Relaxed structures: amorphous SiO2/HfO2 with an oxide layer of 50% B and 50% Ba

Each slab has the added oxide between SiO2 below and HfO2 above. Learned potentials melted, quenched and relaxed it. DFT then relaxed only its middle, for up to 12 steps.

A slab (B4Ba4Hf24O106Si24), relaxed in r2SCAN:
162
Lattice="10.5 0 0 0 10.5 0 0 0 29" pbc="T T F"
O 4.016 4.548 5.218
O 1.372 5.433 5.337
O 9.2 5.596 5.29
O 5.059 8.904 5.299
O 6.581 5.103 5.424
O 3.246 7.139 5.397
O 7.426 7.683 5.463
O 7.062 10.428 5.536
O 5.934 2.507 5.582
O 8.515 2.015 5.685
O 2.529 9.743 5.676
Si 2.9 5.617 5.805
O 0.161 3.307 5.858
Si 5.436 4.038 5.889
Si 7.759 6.128 5.872
O 0.315 0.647 5.988
Si 0.003 4.905 6.011
Si 3.629 8.592 5.969
Si 6.535 8.962 5.965
Si 7.073 1.446 6.115
Si 9.963 1.967 6.388
Si 1.467 10.311 6.761
O 2.956 5.472 7.431
O 5.168 4.098 7.505
O 7.894 6.068 7.483
O 0.84 8.974 7.479
O 10.377 5.223 7.61
O 3.792 8.636 7.605
O 6.391 8.9 7.604
O 7.075 1.338 7.734
O 2.117 0.875 7.835
O 9.82 1.981 8.008
O 5.305 6.587 7.964
Si 4.356 5.309 8.229
O 4.625 1.343 8.313
Si 5.158 8.145 8.346
Si 9.157 5.873 8.463
O 9.6 7.397 8.782
Si 0.104 8.665 8.94
Si 3.168 1.184 9.001
Si 6.06 1.363 8.956
O 9.624 10.012 9.074
Si 9.82 1.078 9.354
O 4.098 5.143 9.79
O 3.033 2.515 9.945
O 8.739 5.148 9.859
O 6.521 0.178 10.025
O 5.179 8.236 9.95
O 3.265 10.4 9.988
O 6.287 2.513 10.156
O 1.042 8.441 10.184
O 0.612 1.274 10.325
O 8.703 1.676 10.349
Si 7.246 1.38 10.899
O 6.404 5.272 11.117
Si 4.807 5.202 11.229
Si 8.013 5.471 11.278
Si 5.082 8.059 11.533
Si 3.216 2.687 11.567
O 8.367 7.046 11.647
Si 3.271 10.431 11.583
Si 0.813 1.264 11.934
O 4.413 6.631 11.938
O 4.095 3.97 12.022
O 4.023 1.315 12.059
O 1.718 2.602 12.207
B 7.856 8.196 12.163
O 4.06 9.158 12.175
O 1.789 10.463 12.227
O 6.484 8.389 12.288
O 8.507 4.462 12.433
O 7.341 1.035 12.463
Ba 1.063 7.756 12.542
O 8.703 9.207 12.579
O 10.004 1 12.838
Si 8.61 0.252 13.245
B 8.461 4.679 13.816
O 0.215 5.889 13.766
O 7.661 5.766 14.211
Ba 5.474 0.023 14.354
O 8.16 0.253 14.749
O 2.423 1.395 14.684
O 9.007 3.881 14.752
O 3.503 9.213 15.195
B 1.536 2.201 15.329
O 1.395 3.532 15.299
Hf 0.159 5.13 15.466
B 7.787 6.296 15.478
O 6.782 6.893 16.14
O 8.98 6.317 16.189
Hf 2.711 0.081 16.267
O 0.841 1.46 16.345
O 1.268 6.547 16.444
O 4.469 0.987 16.535
Ba 8.331 1.941 16.836
Ba 4.28 7.148 16.921
O 10.055 3.839 17.684
O 2.455 9.005 17.721
O 9.629 8.841 17.803
O 6.089 3.107 17.891
Hf 8.054 7.389 17.88
O 6.388 8.566 17.92
O 2.875 3.543 17.97
Hf 0.892 7.584 18.065
Hf 4.391 2.105 18.226
Hf 1.037 2.492 18.173
O 2.516 1.003 18.401
O 7.63 5.646 18.79
O 9.888 6.541 18.912
O 7.776 0.403 18.999
O 10.36 1.171 18.985
O 4.74 5.621 19.035
O 2.141 6.463 19.089
O 4.748 0.531 19.405
Hf 6.254 4.364 19.45
Hf 9.558 4.678 19.463
Hf 6.287 9.688 19.517
Hf 9.523 9.975 19.503
Hf 2.99 4.817 19.563
Hf 2.91 9.82 19.557
O 0.979 3.679 19.933
O 0.989 8.955 19.936
O 8.052 3.429 20.031
O 8.008 8.499 20.017
O 4.422 8.598 20.015
O 4.485 3.252 20.054
O 2.744 4.59 21.649
O 6.247 4.591 21.648
O 9.745 4.59 21.647
O 2.743 9.842 21.66
O 6.246 9.841 21.658
O 9.743 9.841 21.663
O 2.745 2.061 21.848
O 6.242 2.062 21.849
O 9.743 2.062 21.849
O 2.744 7.316 21.853
O 6.243 7.314 21.852
O 9.744 7.315 21.853
Hf 0.994 3.176 22.13
Hf 4.494 3.175 22.132
Hf 7.993 3.177 22.13
Hf 0.994 8.429 22.145
Hf 4.495 8.428 22.143
Hf 7.994 8.429 22.144
Hf 2.744 0.592 23.243
Hf 6.243 0.59 23.242
Hf 9.742 0.594 23.244
Hf 2.744 5.837 23.235
Hf 6.243 5.838 23.235
Hf 9.743 5.836 23.235
O 0.993 4.541 23.605
O 4.495 4.541 23.605
O 7.996 4.542 23.605
O 0.995 9.796 23.62
O 4.498 9.794 23.617
O 7.992 9.795 23.619
O 0.994 1.738 23.66
O 4.492 1.736 23.663
O 7.992 1.738 23.661
O 0.994 6.982 23.664
O 4.492 6.982 23.665
O 7.992 6.982 23.663

A slab (B4Ba4Hf24O106Si24), relaxed in r2SCAN:
162
Lattice="10.5 0 0 0 10.5 0 0 0 29" pbc="T T F"
O 4.233 2.712 5.229
O 6.726 3.791 5.159
O 1.91 1.123 5.618
O 9.252 4.657 5.655
Si 5.255 3.833 5.844
O 4.84 5.424 5.823
O 0.233 6.815 5.972
O 0.331 9.541 5.994
Si 3.357 1.663 6.145
Si 7.985 3.82 6.187
O 4.16 0.255 6.373
O 8.543 8.26 6.448
O 8.288 2.269 6.505
Si 10.364 5.351 6.61
Si 10.164 8.204 6.607
Si 1.011 0.326 6.72
O 1.026 4.237 6.753
O 6.202 9.382 6.847
O 4.175 7.852 6.979
Si 4.406 6.244 7.188
Si 4.647 9.438 7.226
O 10.489 1.35 7.425
O 2.946 2.609 7.426
O 5.408 3.419 7.441
Si 7.622 9.087 7.5
O 7.623 4.59 7.577
O 3.037 5.492 7.579
Si 8.918 1.454 7.743
Si 2.288 4.052 7.754
O 8.337 10.475 7.837
O 1.908 10.267 7.944
O 9.9 5.67 8.143
O 10.433 8.205 8.221
Si 6.268 4.406 8.43
O 5.475 5.844 8.397
O 4.267 9.809 8.767
O 7.386 8.302 8.886
O 8.599 2.178 9.141
Si 10.288 6.881 9.148
O 1.945 4.013 9.34
Si 2.794 10.253 9.327
O 6.569 3.684 9.846
O 1.195 6.558 9.867
O 2.857 1.234 10.007
Si 7.592 2.498 10.346
O 9.195 7.155 10.323
Si 7.728 7.917 10.399
Si 1.537 5.096 10.452
O 2.271 9.288 10.521
O 6.787 1.185 10.827
O 6.685 6.849 10.994
O 0.124 4.639 11.127
O 0.77 2.189 11.345
O 7.87 9.233 11.333
Si 2.332 1.724 11.456
O 8.592 3.001 11.516
O 2.65 5.332 11.591
Si 10.162 3.245 11.895
Si 7.006 0.011 11.975
O 3.327 2.895 12.036
O 5.22 4.939 12.166
Si 2.058 9.394 12.181
O 5.536 9.867 12.283
Si 3.718 4.433 12.427
O 2.327 0.505 12.517
Si 6.315 6.167 12.454
O 0.652 8.852 12.661
Ba 10.064 6.551 12.937
O 3.307 8.648 12.942
O 7.736 0.614 13.237
O 7.603 5.618 13.187
O 5.552 7.356 13.278
Si 4.866 8.823 13.334
O 10.201 3.486 13.451
O 3.394 4.613 14.009
Ba 7.653 3.077 14.5
Ba 9.237 9.647 14.744
O 5.144 9.468 14.832
O 0.971 6.018 15.125
Ba 1.391 2.912 15.242
B 4.001 4.549 15.258
O 5.064 3.817 15.594
O 1.471 8.708 15.744
B 10.26 5.897 15.782
O 0.777 0.481 15.916
O 9.752 4.604 16.012
O 9.489 7.011 16.015
O 8.702 1.262 16.122
O 4.131 7.754 16.072
B 4.842 8.898 16.065
O 3.263 5.078 16.32
B 1.558 9.954 16.296
Hf 2.332 7.036 16.417
O 5.208 9.599 17.239
O 7.865 8.823 17.316
O 2.464 10.134 17.37
O 3.136 2.377 17.607
O 0.49 2.573 17.72
Hf 4.619 4.071 17.75
O 5.66 5.718 17.675
O 0.719 5.958 17.712
Hf 9.599 0.965 17.757
O 5.657 2.247 17.752
Hf 9.814 4.297 18.01
Hf 9.325 7.677 18.02
O 10.403 9.47 17.96
Hf 4.186 0.716 18.056
O 8.502 5.708 18.427
O 2.567 7.627 18.426
O 8.521 2.866 18.453
O 8.027 0.463 19.038
Hf 6.797 9.278 18.979
O 3.028 4.403 19.131
Hf 1.83 2.463 19.246
Hf 1.507 9.497 19.207
Hf 6.894 2.176 19.309
Hf 6.693 6.098 19.278
Hf 1.813 6.009 19.38
O 2.916 0.662 19.596
O 8.049 7.814 19.587
O 5.553 0.537 19.665
O 0.424 0.806 19.68
O 5.854 4.104 19.681
O 0.465 4.242 19.747
O 5.535 7.723 19.726
O 0.399 7.683 19.77
O 1.544 2.445 21.389
O 6.794 2.447 21.388
O 1.542 5.935 21.39
O 6.793 5.937 21.39
O 1.54 9.436 21.386
O 6.79 9.441 21.384
O 4.267 2.437 21.588
O 9.515 2.439 21.582
O 4.264 5.935 21.589
O 9.514 5.938 21.586
O 4.262 9.433 21.582
O 9.513 9.439 21.576
Hf 0.128 0.689 21.868
Hf 5.376 0.685 21.87
Hf 0.131 4.188 21.872
Hf 5.381 4.187 21.876
Hf 0.127 7.688 21.869
Hf 5.376 7.685 21.872
Hf 2.792 2.435 22.976
Hf 8.042 2.437 22.972
Hf 2.791 5.932 22.977
Hf 8.042 5.938 22.975
Hf 2.789 9.431 22.973
Hf 8.041 9.437 22.968
O 1.494 0.689 23.342
O 6.745 0.691 23.341
O 1.494 7.684 23.345
O 6.746 7.692 23.343
O 3.934 0.68 23.395
O 9.186 0.685 23.393
O 1.497 4.188 23.35
O 3.94 4.183 23.402
O 6.748 4.19 23.351
O 9.19 4.186 23.396
O 3.935 7.685 23.4
O 9.187 7.691 23.394

A slab (B4Ba4Hf24O106Si24), relaxed in r2SCAN:
162
Lattice="10.5 0 0 0 10.5 0 0 0 30" pbc="T T F"
O 2.177 1.953 5.344
O 4.917 3.121 5.606
O 10.025 1.533 5.762
O 7.594 2.522 5.858
O 1.139 9.95 5.864
O 7.888 10.375 5.991
Si 1.027 1.058 6.122
Si 3.613 2.255 6.117
O 4.228 0.771 6.291
Si 8.544 1.323 6.407
Si 6.32 3.353 6.443
O 7.317 7.693 6.388
O 6.665 4.953 6.45
O 0.892 7.412 6.603
O 9.104 5.886 6.724
O 3.289 8.769 6.742
O 0.946 4.78 6.945
Si 1.653 8.799 6.911
Si 7.544 6.204 7.031
Si 7.343 9.203 6.991
Si 0.102 6.146 7.252
Si 4.272 9.977 7.26
O 3.107 3.1 7.417
O 5.803 9.532 7.383
O 1.308 1.248 7.728
O 6.145 2.661 7.921
Si 2.081 4.221 7.952
O 8.712 1.345 8.051
O 3.034 5.487 8.308
O 8.376 9.32 8.271
O 1.35 9.315 8.453
O 3.615 0.023 8.645
O 7.179 6.339 8.609
Si 2.012 0.276 8.839
O 10.498 6.438 8.832
Si 8.544 0.18 9.175
O 1.3 3.714 9.291
Si 6.373 2.282 9.487
O 5.287 5.064 9.524
Si 3.879 5.811 9.669
O 7.16 0.852 9.8
Si 6.934 5.272 9.928
O 7.111 3.584 10.12
O 1.834 0.922 10.281
O 4.957 1.98 10.286
Si 9.925 6.262 10.304
O 3.761 7.251 10.254
O 9.6 0.087 10.41
O 8.59 5.445 10.433
Si 1.581 4.287 10.757
O 3.097 4.803 10.863
O 9.891 7.683 11.097
O 0.56 5.457 11.209
O 6.442 5.871 11.467
Si 4.77 0.988 11.598
O 7.298 8.42 11.552
O 4.596 9.954 11.627
Si 1.849 1.577 11.741
O 1.282 3.107 11.835
Si 9.698 0.366 12.031
Si 8.801 8.175 12.177
O 3.359 1.666 12.305
O 8.686 1.552 12.433
Si 6.675 7.149 12.413
Ba 3.001 8.205 12.37
O 0.729 0.704 12.521
O 5.944 1.652 12.563
Ba 4.926 4.118 12.626
O 9.361 9.515 12.845
O 8.23 6.984 13.185
Si 7.353 1.65 13.392
O 5.476 7.328 13.429
O 7.413 3.303 13.828
Ba 10.17 4.836 13.783
O 2.819 4.988 14.153
O 0.662 7.221 14.219
O 7.313 0.599 14.547
O 3.486 9.967 14.743
B 2.91 0.506 15.117
B 3.273 5.511 15.195
Ba 6.069 9.133 15.319
O 2.333 1.565 15.543
Si 7.393 3.538 15.465
B 0.218 7.193 15.457
O 5.996 2.87 15.934
O 8.843 2.941 15.91
O 7.397 5.078 15.985
O 9.928 8.191 16.081
O 0.322 5.994 16.218
O 3.848 6.002 16.212
O 7.699 7.699 16.913
B 9.034 7.777 17.011
Hf 2.205 2.098 17.577
O 4.037 1.011 17.656
O 0.382 1.068 17.668
O 0.818 3.587 17.715
Hf 5.512 2.484 17.811
Hf 9.376 2.511 17.78
O 3.601 3.587 17.817
O 7.451 1.56 17.894
Hf 7.395 5.784 17.902
Hf 0.367 5.478 18.16
O 9.469 7.108 18.212
O 8.98 4.477 18.323
Hf 4.101 5.505 18.259
O 5.577 6.919 18.268
O 5.948 4.402 18.364
O 2.214 6.465 18.395
O 2.193 9.559 18.962
O 5.763 9.675 18.986
O 9.155 9.692 19.029
Hf 0.453 0.087 19.502
Hf 3.952 0.051 19.508
Hf 7.454 0.262 19.509
O 2.213 1.605 19.58
O 5.622 1.67 19.734
O 9.288 1.714 19.713
O 7.505 6.282 20.088
Hf 2.179 7.677 20.061
Hf 5.778 7.797 20.093
O 3.972 6.014 20.239
O 0.388 6.074 20.212
Hf 9.15 7.827 20.168
O 3.954 8.645 20.458
O 0.458 8.695 20.515
O 7.451 8.826 20.616
O 0.476 3.449 21.195
O 3.956 3.43 21.21
O 7.466 3.495 21.191
O 3.89 0.85 21.403
O 0.496 0.878 21.412
O 7.471 0.966 21.43
Hf 2.211 2.451 21.604
Hf 5.721 2.501 21.639
Hf 9.214 2.498 21.637
O 2.196 6.898 22.015
O 5.698 6.897 22.009
O 9.21 6.894 22.014
Hf 0.467 5.361 22.213
Hf 3.967 5.364 22.212
Hf 7.472 5.362 22.211
O 2.216 4.375 22.71
O 5.718 4.378 22.709
O 9.216 4.371 22.719
O 2.201 9.469 22.691
O 5.706 9.47 22.68
O 9.201 9.465 22.694
Hf 0.446 0.067 23.239
Hf 3.948 0.07 23.228
Hf 7.449 0.069 23.24
O 2.206 1.405 23.394
O 5.705 1.405 23.396
O 9.207 1.401 23.412
Hf 2.203 7.801 23.82
Hf 5.704 7.806 23.815
Hf 9.207 7.797 23.822
O 7.457 6.552 23.949
O 0.458 6.546 23.958
O 3.957 6.55 23.952
O 0.453 8.987 24.54
O 3.959 8.992 24.532
O 7.446 8.99 24.54

A slab (B4Ba4Hf24O106Si24), relaxed in r2SCAN:
162
Lattice="10.5 0 0 0 10.5 0 0 0 29" pbc="T T F"
O 7.251 0.693 5.18
O 0.292 7.362 5.211
O 4.544 0.043 5.264
O 1.915 9.595 5.336
O 9.718 9.804 5.296
O 3.735 7.748 5.405
O 0.119 4.393 5.629
O 5.562 2.706 5.654
Si 5.759 1.071 5.817
Si 0.486 8.895 5.78
Si 3.477 9.357 5.786
Si 8.717 0.44 5.912
O 9.642 1.796 5.91
O 4.323 5.068 5.91
Si 0.344 5.976 6.107
Si 3.5 6.407 6.367
Si 5.507 4.121 6.526
Si 10.071 3.192 6.623
O 1.92 6.02 6.585
O 6.832 5.11 6.657
O 9.479 6.137 7.037
O 5.866 0.78 7.413
O 8.721 3.647 7.388
O 0.529 8.757 7.415
O 3.595 9.379 7.414
O 8.28 10.356 7.384
Si 8.234 5.179 7.525
O 0.654 3.058 7.839
O 4.152 6.838 7.794
O 6.113 8.684 7.8
O 5.189 3.599 8.034
Si 6.819 10.139 8.067
Si 4.563 8.34 8.218
O 0.574 0.648 8.411
Si 0.458 9.596 8.787
O 7.764 5.794 8.953
Si 0.578 2.085 9.135
Si 5.678 3.506 9.539
O 9.551 9.399 9.575
O 6.708 10.388 9.689
O 4.41 8.295 9.811
O 1.618 9.134 9.813
O 9.663 2.24 9.9
O 7.24 3.221 10.009
O 5.187 4.934 10.124
O 1.776 2.24 10.214
O 4.82 2.342 10.241
Si 8.185 5.897 10.508
O 9.297 4.731 10.732
Si 8.702 3.182 10.783
O 8.728 7.349 10.887
Si 9.216 8.877 11.059
Si 6.579 10.258 11.314
Si 4.402 8.076 11.412
Si 1.605 9.219 11.447
Si 5.518 5.247 11.671
O 7.088 5.649 11.674
Si 1.909 1.812 11.8
O 8.096 9.816 11.767
O 1.639 0.231 11.948
Si 4.915 2.301 11.86
O 2.923 8.447 11.94
O 0.108 8.704 11.885
O 5.588 9.091 11.867
O 4.679 6.586 12.022
O 6.041 1.109 12.104
O 8.702 2.727 12.319
O 3.418 2.014 12.37
O 5.328 3.799 12.431
O 0.809 2.587 12.642
Ba 9.978 6.331 13.442
Si 9.889 2.54 13.521
O 1.294 7.869 14.204
O 9.651 1.183 14.297
O 9.977 3.882 14.401
O 8.399 8.125 14.589
O 1.51 5.687 15.099
B 1.798 7.04 15.158
Ba 7.399 0.124 15.3
O 6.16 4.941 15.56
Ba 0.832 9.969 15.583
B 8.794 7.75 15.815
B 6.252 3.794 16.019
O 5.045 9.963 15.959
O 9.562 6.621 16.123
Hf 0.371 4.415 16.237
O 2.482 7.585 16.222
O 6.314 2.588 16.468
O 2.912 0.52 16.592
O 1.678 3.088 16.72
B 3.941 10.114 16.703
Ba 5.815 7.384 16.791
O 8.482 8.514 16.945
O 9.37 3.337 17.04
O 3.785 9.18 17.813
O 0.707 5.723 18.005
O 0.537 0.637 18.07
O 7.719 0.675 18.088
Hf 2.291 1.915 18.222
O 7.749 6.126 18.18
O 4.043 6.253 18.156
O 0.656 8.437 18.156
Hf 9.51 7.109 18.256
Hf 2.489 7.522 18.251
O 4.312 1.306 18.532
Hf 9.432 1.99 18.452
Hf 6.183 2.06 18.568
O 5.698 3.943 18.929
O 2.788 3.683 19.279
O 0.443 2.894 19.355
O 7.933 2.994 19.394
O 5.941 8.972 19.439
Hf 7.509 4.947 19.707
Hf 4.2 5.065 19.689
O 9.208 8.615 19.692
Hf 0.656 9.854 19.704
Hf 4.207 10.044 19.7
Hf 0.925 4.72 19.773
Hf 7.66 9.889 19.773
O 2.523 8.794 19.907
O 2.305 0.782 20.104
O 9.521 5.773 20.087
O 9.45 0.671 20.223
O 2.394 6.126 20.199
O 6.066 0.892 20.265
O 5.936 6.045 20.325
O 4.194 4.849 21.868
O 0.695 4.851 21.87
O 7.691 4.851 21.871
O 0.696 10.101 21.867
O 4.193 10.098 21.869
O 7.691 10.101 21.866
O 0.695 2.128 22.063
O 4.193 2.125 22.064
O 7.693 2.127 22.062
O 0.693 7.376 22.061
O 4.193 7.373 22.063
O 7.693 7.376 22.062
Hf 2.443 1.01 22.354
Hf 5.943 1.01 22.353
Hf 9.443 1.013 22.35
Hf 2.442 6.26 22.352
Hf 5.942 6.26 22.354
Hf 9.442 6.261 22.354
Hf 7.693 8.846 23.45
Hf 0.695 3.596 23.454
Hf 4.194 3.595 23.452
Hf 7.693 3.596 23.454
Hf 0.694 8.846 23.45
Hf 4.194 8.844 23.452
O 2.444 4.887 23.825
O 5.941 4.887 23.826
O 9.443 4.889 23.827
O 2.443 10.137 23.826
O 5.944 10.137 23.825
O 9.442 10.139 23.82
O 2.443 2.446 23.881
O 5.944 2.446 23.879
O 9.443 2.448 23.878
O 2.442 7.696 23.877
O 5.943 7.696 23.879
O 9.443 7.699 23.878

A slab (B4Ba4Hf24O106Si24), relaxed in r2SCAN:
162
Lattice="10.5 0 0 0 10.5 0 0 0 29" pbc="T T F"
O 6.674 5.241 5.131
O 9.338 4.465 5.272
O 5.724 2.921 5.375
O 8.583 6.984 5.361
O 5.652 0.36 5.505
O 0.932 2.723 5.648
O 3.814 4.537 5.586
O 0.122 8.522 5.603
O 7.84 9.416 5.599
O 1.144 0.239 5.846
Si 5.435 4.437 5.83
Si 8.158 5.497 5.761
O 5.369 8.294 5.751
O 3.397 1.702 5.939
O 3.029 6.829 5.967
Si 9.041 8.372 6.017
Si 5.002 1.686 6.121
Si 0.051 3.935 6.226
Si 6.322 9.556 6.165
Si 1.845 1.586 6.348
O 1.177 5.092 6.448
Si 1.333 9.261 6.45
Si 2.759 5.348 6.549
O 2.973 9.179 6.492
Si 4.019 7.942 6.583
O 5.596 4.886 7.392
O 8.157 5.403 7.388
O 9.838 3.473 7.62
O 8.956 8.503 7.639
O 5.412 1.902 7.667
O 6.14 9.698 7.783
O 1.737 1.59 7.968
O 4.577 7.365 8.02
O 0.969 8.95 8.006
O 3.217 5.222 8.132
Si 8.679 4.283 8.439
Si 4.744 5.787 8.445
O 9.903 0.354 8.701
Si 9.995 9.21 8.651
O 7.448 3.324 8.897
Si 6.187 2.283 9.047
Si 0.866 0.99 9.2
Si 5.914 10.028 9.302
O 4.308 10.267 9.253
O 6.753 0.884 9.662
O 9.175 5.021 9.809
O 1.26 4.724 9.957
O 4.928 5.981 10.034
O 1.774 10.418 10.048
O 5.02 2.7 10.111
O 9.782 8.611 10.107
O 0.545 2.169 10.245
O 6.405 8.892 10.303
Si 3.283 9.956 10.451
Si 10.442 5.217 10.798
O 3.442 8.394 10.828
Si 1.367 3.387 10.917
Si 4.153 6.902 11.231
Si 4.22 2.167 11.435
O 2.787 2.948 11.463
O 3.83 0.558 11.57
O 10.408 6.603 11.612
Si 9.563 8.002 11.576
O 8.031 7.626 11.855
Si 6.605 8.432 11.863
O 0.248 4.056 11.98
O 3.1 6.044 12.002
O 5.405 7.387 12.182
O 5.129 2.545 12.703
O 10.04 9.06 12.693
O 6.585 9.636 12.896
B 0.667 9.408 13.514
Ba 8.267 0.796 13.587
O 1.715 8.625 13.672
Ba 1.789 5.949 13.992
O 0.455 0.165 14.095
Si 4.661 2.722 14.289
O 3.714 4.066 14.44
Ba 4.197 9.456 14.361
O 4.065 1.379 14.849
O 5.955 3.322 15.12
O 5.225 6.963 15.293
O 10.114 2.394 15.736
Hf 4.847 5.015 15.854
O 7.758 0.464 16.044
B 6.414 6.959 16.029
Hf 0.623 0.462 16.068
O 10.268 8.996 16.057
O 6.792 5.69 16.408
O 6.996 8.135 16.413
O 3.033 5.644 16.514
O 2.315 10.133 16.635
B 0.367 3.027 16.699
O 1.625 2.432 16.815
Ba 7.818 3.082 16.868
B 10.485 8.096 17.05
Hf 8.075 9.544 17.283
O 1.11 7.456 17.509
O 10.354 3.977 17.553
O 9.884 0.414 17.781
O 4.778 4.048 17.789
O 9.38 7.945 17.904
O 4.466 0.893 18.06
Hf 3.184 2.606 18.186
O 4.004 7.942 18.214
Hf 2.76 6.235 18.361
Hf 3.024 9.838 18.451
O 2.188 4.176 18.908
O 6.724 9.658 18.893
O 2.063 1.172 19.102
O 6.773 2.617 19.323
O 6.602 6.134 19.326
O 1.414 9.298 19.498
Hf 0.175 0.644 19.608
Hf 5.714 0.903 19.605
Hf 0.243 4.441 19.568
Hf 5.686 4.365 19.598
Hf 0.015 7.762 19.614
Hf 5.541 7.785 19.557
O 1.38 6.275 19.803
O 9.919 2.562 20.014
O 4.192 6.044 19.985
O 4.285 2.611 20.053
O 9.454 5.968 20.057
O 9.454 9.551 20.145
O 4.389 9.652 20.109
O 0.208 0.813 21.713
O 5.457 0.804 21.708
O 0.202 4.322 21.71
O 5.451 4.308 21.703
O 0.21 7.827 21.72
O 5.458 7.803 21.711
O 2.927 0.811 21.905
O 8.177 0.812 21.909
O 2.921 4.311 21.896
O 8.174 4.317 21.903
O 2.928 7.814 21.908
O 8.18 7.816 21.915
Hf 4.038 2.562 22.185
Hf 9.287 2.566 22.19
Hf 4.042 6.06 22.186
Hf 9.292 6.066 22.199
Hf 4.043 9.561 22.192
Hf 9.296 9.566 22.204
Hf 1.454 0.815 23.298
Hf 6.703 0.809 23.296
Hf 1.454 4.314 23.293
Hf 6.699 4.31 23.291
Hf 1.459 7.816 23.303
Hf 6.705 7.809 23.3
O 0.153 2.573 23.664
O 2.597 2.565 23.715
O 5.402 2.561 23.662
O 7.844 2.562 23.715
O 0.161 6.07 23.673
O 2.604 6.06 23.714
O 5.406 6.053 23.665
O 7.849 6.059 23.724
O 0.159 9.574 23.684
O 2.603 9.566 23.72
O 5.408 9.557 23.669
O 7.849 9.562 23.726

A slab (B4Ba4Hf24O106Si24), relaxed in r2SCAN:
162
Lattice="10.5 0 0 0 10.5 0 0 0 29" pbc="T T F"
O 9.456 5.36 5.163
O 6.75 5.894 5.184
O 4.896 7.964 5.158
O 4.37 0.25 5.459
O 1.628 4.806 5.545
O 0.571 7.324 5.459
O 4.18 5.397 5.617
O 2.514 9.02 5.56
Si 5.356 6.507 5.777
O 6.089 2.103 5.925
O 3.513 2.834 5.904
Si 0.357 5.767 5.898
Si 4.083 9.208 5.883
O 0.042 10.028 5.913
Si 8.049 5.33 5.989
Si 1.043 8.726 6.119
Si 3.06 4.377 6.217
Si 4.574 1.642 6.277
O 7.927 3.803 6.498
O 8.487 1.21 6.694
Si 7.349 2.369 6.906
Si 9.803 0.37 7.117
O 8.207 6.273 7.31
O 5.62 6.753 7.36
O 0.142 5.611 7.519
O 4.476 9.098 7.464
O 1.114 8.47 7.711
O 0.369 1.413 7.821
O 2.906 4.525 7.841
O 4.504 1.344 7.882
O 9.441 9.755 8.245
Si 4.758 7.742 8.297
O 6.78 2.412 8.442
Si 9.351 6.058 8.424
O 3.315 7.041 8.464
Si 0.017 8.71 8.869
Si 2.938 5.59 9.04
Si 5.496 1.673 9.129
O 9.659 7.407 9.242
Si 0.337 1.737 9.427
O 8.871 5.05 9.589
O 0.268 3.34 9.743
O 5.486 7.939 9.715
O 6.105 0.34 9.883
O 1.603 5.862 9.933
O 9.395 1.198 9.984
O 4.097 5.177 10.099
O 0.864 9.111 10.159
O 4.824 2.508 10.326
O 1.446 1.121 10.379
Si 9.693 4.159 10.642
O 3.385 8.627 11.083
Si 4.92 8.111 11.21
O 8.648 3.191 11.442
Si 1.813 8.851 11.417
Si 6.372 0.202 11.461
Si 9.049 1.601 11.506
Si 1.341 5.95 11.53
Si 4.181 5.304 11.705
O 2.851 2.299 11.843
O 0.014 5.039 11.786
O 7.88 0.563 11.963
Si 4.419 2.453 11.981
O 5.9 9.196 11.966
Si 1.557 1.275 12.111
O 4.95 6.714 12.053
O 1.205 7.479 12.088
O 5.44 1.192 12.345
O 2.653 5.36 12.297
O 10.407 1.58 12.388
O 4.927 4.023 12.358
O 1.727 10.118 12.412
O 1.501 1.578 13.774
O 3.864 2.137 13.901
O 3.026 8.176 14.28
B 2.76 1.516 14.373
O 8.127 2.744 14.481
Ba 5.077 9.936 14.718
B 3.009 7.05 14.827
Ba 10.471 3.577 14.879
Ba 0.597 9.569 14.898
Ba 5.762 3.663 14.982
B 8.14 1.602 15.213
O 2.953 5.951 15.435
O 2.832 0.701 15.483
O 9.414 6.384 15.524
O 6.884 1.042 15.564
O 9.393 1.031 15.563
O 6.905 6.329 15.55
B 8.151 6.754 15.889
O 8.161 7.568 17.101
O 1.104 2.249 17.247
O 4.683 2.232 17.26
O 1.088 4.964 17.314
O 4.724 4.951 17.338
O 1.209 7.504 17.253
O 4.606 7.475 17.296
O 4.721 10.225 17.328
O 8.146 2.32 17.433
O 1.057 10.232 17.363
O 8.163 5.077 17.532
O 8.15 10.271 17.549
Hf 2.896 1.059 17.584
Hf 9.988 6.277 17.64
Hf 6.45 1.061 17.716
Hf 9.839 1.073 17.714
Hf 2.908 6.277 17.664
Hf 6.327 6.276 17.657
Hf 1.138 3.618 18.865
Hf 4.662 3.608 18.877
Hf 8.15 3.677 18.947
Hf 1.155 8.882 18.878
Hf 4.651 8.888 18.864
Hf 8.159 8.882 18.921
O 9.889 7.749 19.041
O 6.43 7.754 19.05
O 2.894 2.503 19.05
O 2.897 7.746 19.112
O 6.38 2.513 19.165
O 9.921 2.517 19.168
O 2.9 5.036 19.283
O 9.963 5.048 19.349
O 2.906 10.286 19.256
O 6.353 5.042 19.356
O 6.361 10.273 19.367
O 9.93 10.272 19.373
O 1.151 3.893 21.014
O 4.657 3.893 21.016
O 8.151 3.89 21.018
O 1.151 9.142 21.014
O 4.66 9.143 21.015
O 8.151 9.141 21.018
O 1.15 1.166 21.207
O 4.653 1.168 21.209
O 8.15 1.166 21.214
O 1.152 6.417 21.206
O 4.655 6.417 21.21
O 8.153 6.416 21.212
Hf 2.902 0.053 21.498
Hf 6.401 0.05 21.503
Hf 9.9 0.051 21.501
Hf 2.903 5.303 21.498
Hf 6.404 5.301 21.502
Hf 9.901 5.302 21.5
Hf 1.152 2.637 22.596
Hf 4.652 2.637 22.598
Hf 8.151 2.636 22.601
Hf 1.154 7.887 22.596
Hf 4.656 7.887 22.599
Hf 8.154 7.886 22.601
O 2.9 1.489 23.022
O 6.399 1.486 23.028
O 9.902 1.489 23.025
O 2.901 3.929 22.968
O 6.402 3.927 22.975
O 9.9 3.929 22.972
O 2.903 6.739 23.023
O 6.404 6.736 23.027
O 9.905 6.739 23.024
O 2.903 9.18 22.966
O 6.403 9.177 22.977
O 9.902 9.179 22.973
